Relaxed structures from a DFT study of Fe on Mo's site in free-standing monolayer 2H-MoS2

They can include metastable forms and reference structures, such as a clean host or a free molecule. Learned potentials proposed many of the starting structures, and made any amorphous part.

A slab (FeMo35S72, charge -2, net moment 4 μB), relaxed in rev-vdW-DF2:
108
Lattice="19.0201 0 0 -9.5101 16.4719 0 0 0 19" pbc="T T F"
S 3.181 1.837 7.935
S 6.346 1.828 7.935
S 9.515 1.827 7.935
S 12.685 1.824 7.935
S 15.859 1.818 7.938
S -1.576 4.579 7.925
S 1.584 4.586 7.923
S 4.756 4.582 7.935
S 7.928 4.577 7.935
S 11.102 4.575 7.936
S 14.274 4.573 7.936
S -3.166 7.322 7.933
S -0.001 7.326 7.933
S 3.166 7.325 7.932
S 6.34 7.326 7.934
S 9.513 7.326 7.936
S 12.685 7.323 7.934
S -4.752 10.069 7.933
S -1.585 10.066 7.931
S 1.579 10.065 7.931
S 4.746 10.066 7.931
S 7.922 10.073 7.935
S 11.098 10.075 7.936
S -6.332 12.818 7.924
S -3.166 12.808 7.933
S -0.004 12.807 7.931
S 3.158 12.804 7.932
S 6.322 12.806 7.928
S 9.504 12.825 7.938
S 1.58 15.549 7.931
S 4.741 15.544 7.928
S -4.747 15.55 7.922
S -1.583 15.552 7.932
S 0.012 1.787 7.983
S -7.957 15.589 7.983
S 7.918 15.553 7.961
Mo 3.217 0.01 9.5
Fe 0.125 0.072 9.5
Mo 7.931 2.744 9.5
Mo 11.1 2.742 9.5
Mo 14.27 2.741 9.501
Mo -1.597 2.77 9.501
Mo 1.617 2.781 9.5
Mo 4.764 2.751 9.5
Mo -3.158 5.495 9.5
Mo 0.003 5.498 9.5
Mo 3.164 5.5 9.5
Mo 6.342 5.496 9.5
Mo 9.515 5.493 9.5
Mo 12.687 5.493 9.5
Mo -4.75 8.239 9.5
Mo -1.584 8.24 9.5
Mo 1.582 8.24 9.5
Mo 4.75 8.238 9.5
Mo 7.925 8.241 9.5
Mo 11.1 8.241 9.5
Mo -6.33 10.99 9.5
Mo -3.166 10.98 9.5
Mo -0.004 10.979 9.5
Mo 3.159 10.977 9.5
Mo 6.323 10.979 9.5
Mo 9.509 10.988 9.5
Mo -7.91 13.704 9.5
Mo -4.747 13.725 9.5
Mo -1.583 13.722 9.5
Mo 1.576 13.72 9.5
Mo 4.737 13.716 9.501
Mo 7.899 13.701 9.5
Mo -3.165 16.462 9.5
Mo -0.001 16.466 9.5
Mo 3.159 16.458 9.501
Mo 6.305 16.462 9.501
S 0.012 1.787 11.018
S -7.957 15.589 11.017
S 7.919 15.553 11.04
S 3.181 1.837 11.065
S 6.346 1.828 11.065
S 9.514 1.827 11.066
S 12.685 1.824 11.066
S 15.859 1.818 11.063
S -1.576 4.58 11.076
S 1.584 4.586 11.078
S 4.756 4.582 11.065
S 7.928 4.577 11.065
S 11.101 4.575 11.065
S 14.274 4.574 11.065
S -3.166 7.322 11.068
S -0.001 7.326 11.068
S 3.166 7.325 11.069
S 6.34 7.326 11.066
S 9.513 7.326 11.065
S 12.685 7.324 11.066
S -4.752 10.069 11.068
S -1.585 10.066 11.07
S 1.579 10.065 11.07
S 4.746 10.065 11.069
S 7.922 10.073 11.066
S 11.098 10.075 11.065
S -6.332 12.818 11.076
S -3.166 12.809 11.067
S -0.004 12.807 11.07
S 3.158 12.804 11.07
S 6.322 12.806 11.073
S 9.504 12.825 11.063
S 1.58 15.549 11.07
S 4.741 15.544 11.074
S -4.747 15.55 11.077
S -1.584 15.552 11.069

A slab (FeMo80S162, charge -2, net moment 4 μB), relaxed in r2SCAN+rVV10:
243
Lattice="28.5506 0 0 -14.2753 24.7256 0 0 0 19" pbc="T T F"
S 3.185 1.839 7.948
S 6.351 1.828 7.947
S 9.52 1.828 7.945
S 12.691 1.829 7.945
S 15.863 1.828 7.945
S 19.036 1.826 7.946
S 22.209 1.823 7.948
S -1.577 4.586 7.937
S 1.587 4.595 7.935
S 4.759 4.587 7.947
S 7.931 4.579 7.946
S 11.104 4.578 7.946
S 14.278 4.577 7.946
S 17.452 4.576 7.946
S 20.627 4.575 7.947
S 23.802 4.577 7.948
S -3.167 7.331 7.945
S 0.001 7.337 7.946
S 3.171 7.337 7.944
S 6.343 7.331 7.945
S 9.517 7.328 7.946
S 12.691 7.327 7.946
S 15.865 7.326 7.946
S 19.039 7.325 7.946
S 22.211 7.325 7.945
S -4.756 10.076 7.945
S -1.586 10.08 7.944
S 1.585 10.082 7.944
S 4.756 10.079 7.945
S 7.929 10.077 7.945
S 11.103 10.076 7.946
S 14.277 10.076 7.946
S 17.45 10.075 7.946
S 20.623 10.074 7.945
S -6.342 12.822 7.945
S -3.172 12.823 7.944
S -0.001 12.825 7.944
S 3.169 12.824 7.944
S 6.341 12.823 7.945
S 9.515 12.824 7.945
S 12.689 12.826 7.946
S 15.863 12.826 7.946
S 19.036 12.823 7.945
S -7.927 15.569 7.945
S -4.756 15.567 7.944
S -1.586 15.568 7.944
S 1.582 15.568 7.944
S 4.752 15.567 7.944
S 7.923 15.567 7.944
S 11.1 15.572 7.946
S 14.276 15.576 7.947
S 17.451 15.574 7.946
S -9.511 18.317 7.944
S -6.338 18.312 7.944
S -3.17 18.312 7.944
S -0.002 18.312 7.944
S 3.166 18.311 7.944
S 6.335 18.31 7.944
S 9.503 18.311 7.943
S 12.683 18.322 7.947
S 15.865 18.325 7.948
S -11.092 21.068 7.936
S -7.921 21.058 7.945
S -4.752 21.057 7.944
S -1.585 21.058 7.944
S 1.582 21.057 7.944
S 4.749 21.056 7.944
S 7.914 21.053 7.944
S 11.081 21.053 7.941
S -9.503 23.802 7.935
S -6.336 23.804 7.944
S -3.168 23.805 7.945
S 0 23.805 7.945
S 3.168 23.804 7.944
S 6.334 23.8 7.943
S 9.497 23.795 7.941
S 0.013 1.792 7.995
S 25.385 1.819 7.951
S 14.268 21.074 7.95
S -12.718 23.841 7.995
S 12.674 23.801 7.969
Mo 3.225 0.009 9.5
Fe 0.111 0.064 9.5
Mo 7.937 2.745 9.5
Mo 11.106 2.745 9.5
Mo 14.277 2.745 9.5
Mo 17.449 2.744 9.5
Mo 20.622 2.742 9.5
Mo 23.796 2.742 9.501
Mo -1.601 2.774 9.501
Mo 1.621 2.788 9.5
Mo 4.769 2.753 9.5
Mo -3.16 5.502 9.5
Mo 0.004 5.507 9.5
Mo 3.168 5.51 9.5
Mo 6.346 5.501 9.5
Mo 9.518 5.495 9.5
Mo 12.691 5.494 9.5
Mo 15.865 5.493 9.5
Mo 19.039 5.493 9.5
Mo 22.213 5.494 9.5
Mo -4.755 8.245 9.5
Mo 7.93 8.246 9.5
Mo 11.104 8.244 9.5
Mo 14.278 8.243 9.5
Mo 17.451 8.242 9.5
Mo 20.625 8.242 9.5
Mo -1.585 8.253 9.5
Mo 1.587 8.255 9.5
Mo 4.758 8.25 9.5
Mo -6.342 10.991 9.5
Mo -3.171 10.994 9.5
Mo 0 10.997 9.5
Mo 3.17 10.996 9.5
Mo 6.342 10.993 9.5
Mo 9.516 10.992 9.5
Mo 12.69 10.992 9.5
Mo 15.864 10.992 9.5
Mo 19.037 10.991 9.5
Mo -7.927 13.738 9.5
Mo -4.756 13.738 9.5
Mo -1.586 13.739 9.5
Mo 1.583 13.739 9.5
Mo 4.754 13.738 9.5
Mo 7.926 13.737 9.5
Mo 11.101 13.74 9.5
Mo 14.276 13.742 9.5
Mo 17.45 13.74 9.5
Mo -9.51 16.486 9.5
Mo -6.339 16.482 9.5
Mo -3.17 16.482 9.5
Mo -0.002 16.483 9.5
Mo 3.166 16.482 9.5
Mo 6.335 16.48 9.5
Mo 9.507 16.481 9.5
Mo 12.686 16.488 9.5
Mo 15.865 16.49 9.5
Mo -11.09 19.238 9.5
Mo -7.921 19.227 9.5
Mo -4.753 19.227 9.5
Mo -1.585 19.227 9.5
Mo 1.581 19.227 9.5
Mo 4.749 19.226 9.5
Mo 7.915 19.222 9.5
Mo 11.081 19.226 9.5
Mo 14.273 19.237 9.5
Mo 12.661 21.949 9.5
Mo -12.674 21.951 9.5
Mo -9.504 21.975 9.5
Mo -6.333 21.973 9.5
Mo -3.167 21.973 9.5
Mo -0.001 21.974 9.5
Mo 3.165 21.972 9.5
Mo 6.329 21.969 9.5
Mo 9.495 21.965 9.501
Mo -7.92 24.714 9.5
Mo -4.751 24.721 9.5
Mo -1.584 24.722 9.5
Mo 1.584 24.721 9.5
Mo 4.751 24.718 9.5
Mo 7.915 24.709 9.501
Mo 11.064 24.715 9.501
S 0.013 1.792 11.006
S -12.718 23.841 11.005
S 12.675 23.801 11.031
S 3.185 1.839 11.052
S 6.351 1.828 11.053
S 9.52 1.828 11.055
S 12.691 1.829 11.055
S 15.863 1.828 11.055
S 19.036 1.826 11.055
S 22.209 1.823 11.054
S 25.385 1.819 11.051
S -1.576 4.586 11.064
S 1.587 4.595 11.065
S 4.759 4.586 11.053
S 7.931 4.579 11.054
S 11.104 4.578 11.055
S 14.278 4.577 11.055
S 17.452 4.576 11.055
S 20.627 4.575 11.054
S 23.802 4.577 11.053
S -3.167 7.331 11.056
S 0.001 7.337 11.055
S 3.171 7.337 11.057
S 6.343 7.331 11.055
S 9.517 7.328 11.055
S 12.691 7.327 11.055
S 15.865 7.326 11.055
S 19.039 7.325 11.055
S 22.211 7.325 11.055
S -4.756 10.076 11.056
S -1.586 10.08 11.056
S 1.585 10.082 11.057
S 4.756 10.079 11.056
S 7.929 10.077 11.055
S 11.103 10.076 11.055
S 14.277 10.076 11.055
S 17.45 10.075 11.055
S 20.623 10.074 11.055
S -6.342 12.822 11.056
S -3.172 12.823 11.056
S -0.001 12.825 11.057
S 3.169 12.824 11.057
S 6.341 12.823 11.056
S 9.515 12.824 11.055
S 12.689 12.826 11.055
S 15.863 12.826 11.055
S 19.036 12.823 11.055
S -7.927 15.569 11.056
S -4.756 15.567 11.056
S -1.586 15.568 11.057
S 1.582 15.568 11.057
S 4.752 15.567 11.057
S 7.923 15.567 11.056
S 11.1 15.572 11.055
S 14.276 15.576 11.054
S 17.451 15.574 11.055
S -9.511 18.317 11.056
S -6.338 18.312 11.057
S -3.17 18.312 11.057
S -0.002 18.312 11.057
S 3.166 18.311 11.057
S 6.335 18.31 11.057
S 9.503 18.311 11.058
S 12.683 18.322 11.053
S 15.865 18.325 11.053
S -11.092 21.068 11.063
S -7.921 21.058 11.055
S -4.752 21.057 11.057
S -1.585 21.058 11.057
S 1.582 21.057 11.057
S 4.749 21.056 11.057
S 7.913 21.053 11.057
S 11.081 21.053 11.06
S 14.268 21.074 11.05
S -9.503 23.802 11.065
S -6.336 23.804 11.056
S -3.168 23.805 11.056
S 0 23.805 11.056
S 3.168 23.804 11.056
S 6.334 23.8 11.058
S 9.497 23.795 11.061
